Relaxed structures: PtTe2 on MoSi2N4

In the stack, the two sheets are strained by up to about 3% to share a cell.

The stack (Mo7N28Pt4Si14Te8), relaxed in r2SCAN+rVV10:
61
Lattice="7.7866 0 0 -3.8933 6.7434 0 0 0 27.3231" pbc="T T F"
N 1.668 0.322 7.026
N 6.673 1.284 7.026
N 3.893 2.248 7.025
N 1.112 3.211 7.026
N -1.668 4.174 7.026
N 3.338 5.137 7.026
N 0.556 6.101 7.026
Si 3.337 0.642 7.503
Si 0.555 1.606 7.503
Si 5.562 2.569 7.503
Si 2.781 3.532 7.503
Si 0 4.496 7.503
Si -2.78 5.46 7.503
Si 2.225 6.421 7.503
N 3.337 0.642 9.243
N 0.556 1.606 9.243
N 5.562 2.569 9.243
N 2.78 3.532 9.243
N 0 4.496 9.244
N -2.781 5.459 9.244
N 2.225 6.422 9.243
Mo 0 0 10.478
Mo 5.006 0.964 10.478
Mo 2.225 1.926 10.478
Mo -0.556 2.89 10.479
Mo 4.449 3.853 10.478
Mo 1.668 4.817 10.479
Mo -1.112 5.78 10.48
N 3.337 0.643 11.716
N 0.558 1.606 11.713
N 5.562 2.57 11.715
N 2.78 3.532 11.715
N 0 4.496 11.718
N -2.781 5.458 11.715
N 2.224 6.423 11.712
Si 2.224 6.424 13.45
Si 3.337 0.643 13.456
Si 0.558 1.605 13.451
Si 5.563 2.569 13.454
Si 2.781 3.532 13.454
Si 0 4.496 13.459
Si -2.782 5.457 13.454
N 1.667 0.318 13.928
N 6.677 1.285 13.921
N 3.894 2.249 13.934
N 1.114 3.209 13.933
N -1.669 4.173 13.935
N 3.333 5.14 13.926
N 0.557 6.105 13.932
Te 2.257 1.297 17.478
Te 6.145 1.294 17.482
Te 0.308 4.665 17.477
Te 4.21 4.663 17.479
Pt 0.311 0.17 18.917
Pt 4.203 0.17 18.92
Pt -1.635 3.541 18.921
Pt 2.258 3.542 18.917
Te 0.312 2.417 20.36
Te 4.203 2.418 20.36
Te -1.638 5.789 20.36
Te 2.257 5.79 20.36
